Relaxed structures: Li4SrAs2

Films of Li4SrAs2 with (11-20) faces were cut to different thicknesses. Each has the bulk's composition, and bare surfaces. Indices refer to the conventional cell of the ordered crystal (R-3m). The in-plane lattice was held at the bulk's, and all atoms relaxed.

Li4SrAs2 (R-3m), relaxed in HSE06 (our DFT code):
{"group": "R-3m", "cell": {"a": 4.391, "c": 24.005}, "sites": [["As", "6c", 0, 0, 0.2464], ["Li", "6c", 0, 0, 0.1374], ["Li", "6c", 0, 0, 0.4301], ["Sr", "3a", 0, 0, 0]]}

The (11-20) surface of Li4SrAs2 (R-3m), 4.4 Å film, relaxed in HSE06 (our DFT code):
14
Lattice="8.3935 0.0131 0 -2.3087 7.2469 0 0 0 15.1854" pbc="T T F"
Li 6.001 0.099 6.299
Li 0.084 7.161 6.299
Li 3.976 2.696 6.667
Sr -1.154 3.623 6.704
Li 2.109 4.565 6.667
As 1.533 2.1 6.879
As 4.552 5.16 6.879
As 5.706 1.537 8.307
As 0.378 5.724 8.307
Sr 0 0 8.481
Li 3.264 0.941 8.518
Li 2.821 6.319 8.518
Li 1.239 3.538 8.887
Li 4.846 3.723 8.887

The (11-20) surface of Li4SrAs2 (R-3m), 4.4 Å film, relaxed in PBEsol (our DFT code):
14
Lattice="8.3128 -0.0003 0 -2.298 7.2135 0 0 0 15.1854" pbc="T T F"
Li 5.952 0.101 6.279
Li 0.062 7.112 6.279
Li 3.939 2.67 6.664
Sr -1.149 3.607 6.699
Li 2.075 4.543 6.664
As 1.5 2.082 6.883
As 4.515 5.131 6.883
As 5.664 1.524 8.302
As 0.351 5.689 8.302
Sr 0 0 8.487
Li 3.224 0.937 8.521
Li 2.79 6.277 8.521
Li 1.211 3.505 8.906
Li 4.803 3.708 8.906

The (11-20) surface of Li4SrAs2 (R-3m), 4.4 Å film, relaxed in r2SCAN (our DFT code):
14
Lattice="8.4098 0.0127 0 -2.3136 7.2624 0 0 0 15.1854" pbc="T T F"
Li 6.028 0.096 6.287
Li 0.068 7.179 6.287
Li 3.982 2.702 6.667
Sr -1.157 3.631 6.697
Li 2.114 4.573 6.667
As 1.533 2.107 6.888
As 4.563 5.168 6.888
As 5.72 1.537 8.298
As 0.376 5.738 8.298
Sr 0 0 8.488
Li 3.271 0.942 8.519
Li 2.825 6.333 8.519
Li 1.225 3.548 8.899
Li 4.871 3.727 8.899

The (11-20) surface of Li4SrAs2 (R-3m), 4.4 Å film, relaxed in LDA (GPAW):
14
Lattice="8.2174 -0.003 0 -2.274 7.138 0 0 0 15.1854" pbc="T T F"
Li 5.897 0.104 6.284
Li 0.047 7.031 6.284
Li 3.895 2.641 6.675
Sr -1.137 3.569 6.69
Li 2.049 4.494 6.675
As 1.481 2.058 6.895
As 4.463 5.077 6.895
As 5.6 1.508 8.291
As 0.344 5.627 8.291
Sr 0 0 8.496
Li 3.186 0.925 8.511
Li 2.758 6.21 8.511
Li 1.184 3.462 8.902
Li 4.76 3.673 8.902

The (11-20) surface of Li4SrAs2 (R-3m), 6.6 Å film, relaxed in HSE06 (our DFT code):
21
Lattice="8.3935 0.0131 0 -2.3087 7.2469 0 0 0 17.3708" pbc="T T F"
Li 6.031 0.198 6.471
As 1.49 2.048 6.512
Li 3.906 2.721 6.482
Li 2.179 4.54 6.482
As 4.595 5.212 6.512
Li 0.054 7.062 6.471
Sr -1.154 3.623 6.704
Sr 0 0 8.685
Li 3.065 1.137 8.685
As 5.649 1.656 8.685
Li 1.473 3.241 8.685
Li 4.612 4.019 8.685
As 0.435 5.604 8.685
Li 3.02 6.123 8.685
Sr -1.154 3.623 10.667
Li 6.031 0.198 10.9
As 1.49 2.048 10.859
Li 3.906 2.721 10.889
Li 2.179 4.54 10.889
As 4.595 5.212 10.859
Li 0.054 7.062 10.9

The (11-20) surface of Li4SrAs2 (R-3m), 6.6 Å film, relaxed in PBEsol (our DFT code):
21
Lattice="8.3128 -0.0003 0 -2.298 7.2135 0 0 0 17.3708" pbc="T T F"
Li 5.996 0.21 6.438
Li 0.018 7.003 6.438
As 1.454 2.03 6.528
Li 3.871 2.681 6.474
Li 2.143 4.532 6.474
As 4.561 5.183 6.528
Sr -1.149 3.607 6.737
Sr 0 0 8.685
Li 3.038 1.098 8.685
As 5.602 1.642 8.685
Li 1.484 3.237 8.685
Li 4.53 3.976 8.685
As 0.413 5.571 8.685
Li 2.977 6.115 8.685
Sr -1.149 3.607 10.634
As 1.454 2.03 10.843
As 4.561 5.183 10.843
Li 5.996 0.21 10.932
Li 3.871 2.681 10.897
Li 2.143 4.532 10.897
Li 0.018 7.003 10.932

The (11-20) surface of Li4SrAs2 (R-3m), 6.6 Å film, relaxed in r2SCAN (our DFT code):
21
Lattice="8.4098 0.0127 0 -2.3136 7.2624 0 0 0 17.3708" pbc="T T F"
Li 6.068 0.203 6.446
Li 0.028 7.072 6.446
As 1.492 2.055 6.519
Li 3.912 2.722 6.456
Li 2.184 4.553 6.456
As 4.604 5.22 6.519
Sr -1.157 3.631 6.708
Sr 0 0 8.685
Li 3.083 1.126 8.685
As 5.672 1.658 8.685
Li 1.479 3.26 8.685
Li 4.617 4.015 8.685
As 0.424 5.617 8.685
Li 3.013 6.149 8.685
Sr -1.157 3.631 10.663
Li 6.068 0.203 10.925
As 1.492 2.055 10.852
Li 3.912 2.722 10.915
Li 2.184 4.553 10.915
As 4.604 5.22 10.852
Li 0.028 7.072 10.925

The (11-20) surface of Li4SrAs2 (R-3m), 6.6 Å film, relaxed in LDA (GPAW):
21
Lattice="8.2174 -0.003 0 -2.274 7.138 0 0 0 17.3708" pbc="T T F"
Li 5.93 0.217 6.457
Li 3.83 2.651 6.492
Li 2.113 4.484 6.492
Li 0.014 6.918 6.457
As 1.44 2.003 6.558
As 4.504 5.132 6.558
Sr -1.137 3.569 6.757
Sr 0 0 8.685
Li 3.002 1.078 8.685
As 5.534 1.623 8.685
Li 1.476 3.212 8.685
Li 4.467 3.924 8.685
As 0.409 5.512 8.685
Li 2.941 6.057 8.685
Sr -1.137 3.569 10.614
As 1.44 2.003 10.813
As 4.504 5.132 10.813
Li 5.93 0.217 10.914
Li 3.83 2.651 10.878
Li 2.113 4.484 10.878
Li 0.014 6.918 10.914

The (11-20) surface of Li4SrAs2 (R-3m), 8.7 Å film, relaxed in HSE06 (our DFT code):
28
Lattice="8.3935 0.0131 0 -2.3087 7.2469 0 0 0 19.5562" pbc="T T F"
Li 6.024 0.222 6.378
Li 0.06 7.038 6.378
As 1.51 2.023 6.633
Li 3.946 2.732 6.595
Li 2.139 4.528 6.595
As 4.575 5.237 6.633
Sr -1.154 3.623 6.69
As 5.641 1.688 8.5
As 0.444 5.572 8.5
Sr 0 0 8.623
Li 3.13 1.056 8.585
Li 2.954 6.204 8.585
Li 1.447 3.21 8.812
Li 4.638 4.05 8.812
Li 5.792 0.427 10.745
Li 0.292 6.833 10.745
Sr -1.154 3.623 10.933
Li 4.109 2.581 10.971
Li 1.976 4.679 10.971
As 1.598 1.949 11.056
As 4.487 5.311 11.056
Sr 0 0 12.866
As 5.729 1.614 12.923
As 0.356 5.646 12.923
Li 3.293 0.904 12.961
Li 2.792 6.356 12.961
Li 1.215 3.415 13.178
Li 4.87 3.846 13.178

The (11-20) surface of Li4SrAs2 (R-3m), 8.7 Å film, relaxed in PBEsol (our DFT code):
28
Lattice="8.3128 -0.0003 0 -2.298 7.2135 0 0 0 19.5562" pbc="T T F"
Li 5.999 0.233 6.366
Li 0.016 6.98 6.366
Li 3.91 2.698 6.588
Li 2.105 4.516 6.588
As 1.473 2.006 6.651
Sr -1.149 3.607 6.717
As 4.542 5.207 6.651
As 5.598 1.676 8.513
As 0.417 5.537 8.513
Li 3.101 1.039 8.583
Li 2.914 6.175 8.583
Sr 0 0 8.652
Li 1.448 3.2 8.816
Li 4.567 4.013 8.816
Li 5.716 0.406 10.74
Li 0.299 6.807 10.74
Sr -1.149 3.607 10.904
As 1.566 1.93 11.043
Li 4.063 2.568 10.973
Li 1.952 4.645 10.973
As 4.449 5.283 11.043
Sr 0 0 12.839
As 5.691 1.6 12.905
As 0.324 5.613 12.905
Li 3.254 0.909 12.968
Li 2.761 6.304 12.968
Li 1.165 3.373 13.19
Li 4.85 3.84 13.19

The (11-20) surface of Li4SrAs2 (R-3m), 8.7 Å film, relaxed in r2SCAN (our DFT code):
28
Lattice="8.4098 0.0127 0 -2.3136 7.2624 0 0 0 19.5562" pbc="T T F"
Li 6.062 0.227 6.354
Li 0.034 7.048 6.354
As 1.512 2.028 6.636
Li 3.955 2.736 6.577
Li 2.141 4.539 6.577
As 4.584 5.247 6.636
Sr -1.157 3.631 6.688
As 5.658 1.69 8.497
As 0.438 5.585 8.497
Sr 0 0 8.625
Li 3.145 1.052 8.569
Li 2.951 6.223 8.569
Li 1.444 3.218 8.811
Li 4.652 4.057 8.811
Li 5.809 0.425 10.745
Li 0.287 6.85 10.745
Sr -1.157 3.631 10.931
Li 4.108 2.592 10.987
Li 1.988 4.683 10.987
As 1.595 1.954 11.059
As 4.501 5.321 11.059
Sr 0 0 12.868
As 5.741 1.615 12.92
As 0.355 5.66 12.92
Li 3.298 0.908 12.979
Li 2.798 6.367 12.979
Li 1.191 3.417 13.202
Li 4.905 3.858 13.202

The (11-20) surface of Li4SrAs2 (R-3m), 8.7 Å film, relaxed in LDA (GPAW):
28
Lattice="8.2174 -0.003 0 -2.274 7.138 0 0 0 19.5562" pbc="T T F"
Li 5.942 0.239 6.398
Li 0.001 6.896 6.398
Li 3.867 2.666 6.617
Li 2.077 4.469 6.617
As 1.455 1.981 6.689
Sr -1.137 3.569 6.742
As 4.488 5.154 6.689
As 5.532 1.659 8.529
As 0.411 5.476 8.529
Li 3.064 1.023 8.594
Li 2.879 6.112 8.594
Sr 0 0 8.678
Li 1.437 3.169 8.828
Li 4.506 3.966 8.828
Li 5.643 0.397 10.728
Li 0.3 6.738 10.728
Sr -1.137 3.569 10.878
As 1.548 1.907 11.027
Li 4.016 2.543 10.963
Li 1.927 4.592 10.963
As 4.395 5.228 11.027
Sr 0 0 12.815
Li 3.214 0.9 12.939
As 5.625 1.585 12.867
As 0.318 5.55 12.867
Li 2.73 6.235 12.939
Li 1.138 3.327 13.159
Li 4.805 3.808 13.159

The (11-20) surface of Li4SrAs2 (R-3m), 10.9 Å film, relaxed in HSE06 (our DFT code):
35
Lattice="8.3935 0.0131 0 -2.3087 7.2469 0 0 0 21.7417" pbc="T T F"
Li 6.006 0.229 6.422
Li 0.079 7.031 6.422
As 1.504 2.014 6.554
Li 3.928 2.729 6.562
Li 2.156 4.531 6.562
As 4.581 5.246 6.554
Sr -1.154 3.623 6.677
Sr 0 0 8.636
Li 3.089 1.065 8.649
As 5.637 1.713 8.583
As 0.447 5.547 8.583
Li 2.996 6.195 8.649
Li 1.442 3.181 8.722
Li 4.643 4.08 8.722
Li 5.802 0.456 10.871
As 1.591 1.886 10.871
Li 4.056 2.618 10.871
Sr -1.154 3.623 10.871
Li 2.029 4.642 10.871
As 4.494 5.374 10.871
Li 0.283 6.804 10.871
Li 1.442 3.181 13.019
Li 4.643 4.08 13.019
Sr 0 0 13.106
Li 3.089 1.065 13.093
Li 2.996 6.195 13.093
As 5.637 1.713 13.159
As 0.447 5.547 13.159
Sr -1.154 3.623 15.065
As 1.504 2.014 15.187
Li 3.928 2.729 15.179
Li 2.156 4.531 15.179
As 4.581 5.246 15.187
Li 6.006 0.229 15.319
Li 0.079 7.031 15.319

The (11-20) surface of Li4SrAs2 (R-3m), 10.9 Å film, relaxed in PBEsol (our DFT code):
35
Lattice="8.3128 -0.0003 0 -2.298 7.2135 0 0 0 21.7417" pbc="T T F"
Li 5.985 0.242 6.405
Li 0.029 6.971 6.405
As 1.465 1.998 6.579
Li 3.893 2.693 6.563
Li 2.122 4.52 6.563
As 4.55 5.215 6.579
Sr -1.149 3.607 6.717
Li 3.062 1.04 8.645
As 5.593 1.699 8.596
As 0.422 5.514 8.596
Li 2.953 6.173 8.645
Sr 0 0 8.666
Li 1.441 3.171 8.737
Li 4.574 4.042 8.737
Li 5.732 0.442 10.871
As 1.556 1.866 10.871
Li 4.011 2.586 10.871
Sr -1.149 3.607 10.871
Li 2.003 4.627 10.871
As 4.459 5.347 10.871
Li 0.283 6.771 10.871
Li 1.441 3.171 13.005
Li 4.574 4.042 13.005
Sr 0 0 13.076
Li 3.062 1.04 13.097
As 5.593 1.699 13.145
As 0.422 5.514 13.145
Li 2.953 6.173 13.097
Sr -1.149 3.607 15.025
As 1.465 1.998 15.162
Li 3.893 2.693 15.179
Li 2.122 4.52 15.179
As 4.55 5.215 15.162
Li 5.985 0.242 15.336
Li 0.029 6.971 15.336

The (11-20) surface of Li4SrAs2 (R-3m), 10.9 Å film, relaxed in r2SCAN (our DFT code):
35
Lattice="8.4098 0.0127 0 -2.3136 7.2624 0 0 0 21.7417" pbc="T T F"
Li 6.047 0.236 6.393
Li 0.049 7.039 6.393
Li 3.936 2.732 6.54
Li 2.16 4.543 6.54
As 1.505 2.02 6.554
As 4.591 5.255 6.554
Sr -1.157 3.631 6.674
Sr 0 0 8.638
Li 3.101 1.06 8.634
As 5.655 1.717 8.579
As 0.441 5.558 8.579
Li 2.995 6.215 8.634
Li 1.438 3.188 8.719
Li 4.658 4.087 8.719
Li 5.825 0.459 10.871
As 1.592 1.891 10.871
Li 4.061 2.619 10.871
Sr -1.157 3.631 10.871
Li 2.035 4.656 10.871
As 4.504 5.384 10.871
Li 0.271 6.816 10.871
Li 1.438 3.188 13.023
Li 4.658 4.087 13.023
Sr 0 0 13.104
Li 3.101 1.06 13.108
Li 2.995 6.215 13.108
As 5.655 1.717 13.163
As 0.441 5.558 13.163
Sr -1.157 3.631 15.068
As 1.505 2.02 15.188
Li 3.936 2.732 15.201
Li 2.16 4.543 15.201
As 4.591 5.255 15.188
Li 6.047 0.236 15.349
Li 0.049 7.039 15.349

The (11-20) surface of Li4SrAs2 (R-3m), 10.9 Å film, relaxed in LDA (GPAW):
35
Lattice="8.2174 -0.003 0 -2.274 7.138 0 0 0 21.7417" pbc="T T F"
Li 5.921 0.247 6.448
Li 0.022 6.888 6.448
As 1.449 1.973 6.63
Li 3.851 2.663 6.605
Li 2.093 4.472 6.605
As 4.494 5.162 6.63
Sr -1.137 3.569 6.755
As 5.527 1.681 8.622
As 0.417 5.454 8.622
Sr 0 0 8.694
Li 3.026 1.024 8.667
Li 2.917 6.111 8.667
Li 1.428 3.141 8.762
Li 4.515 3.994 8.762
Li 5.661 0.436 10.871
As 1.539 1.843 10.871
Li 3.968 2.556 10.871
Sr -1.137 3.569 10.871
Li 1.975 4.579 10.871
As 4.404 5.292 10.871
Li 0.282 6.699 10.871
Sr 0 0 13.048
Li 1.428 3.141 12.98
Li 4.515 3.994 12.98
Li 3.026 1.024 13.075
As 5.527 1.681 13.12
As 0.417 5.454 13.12
Li 2.917 6.111 13.075
Sr -1.137 3.569 14.987
As 1.449 1.973 15.112
Li 3.851 2.663 15.136
Li 2.093 4.472 15.136
As 4.494 5.162 15.112
Li 5.921 0.247 15.294
Li 0.022 6.888 15.294
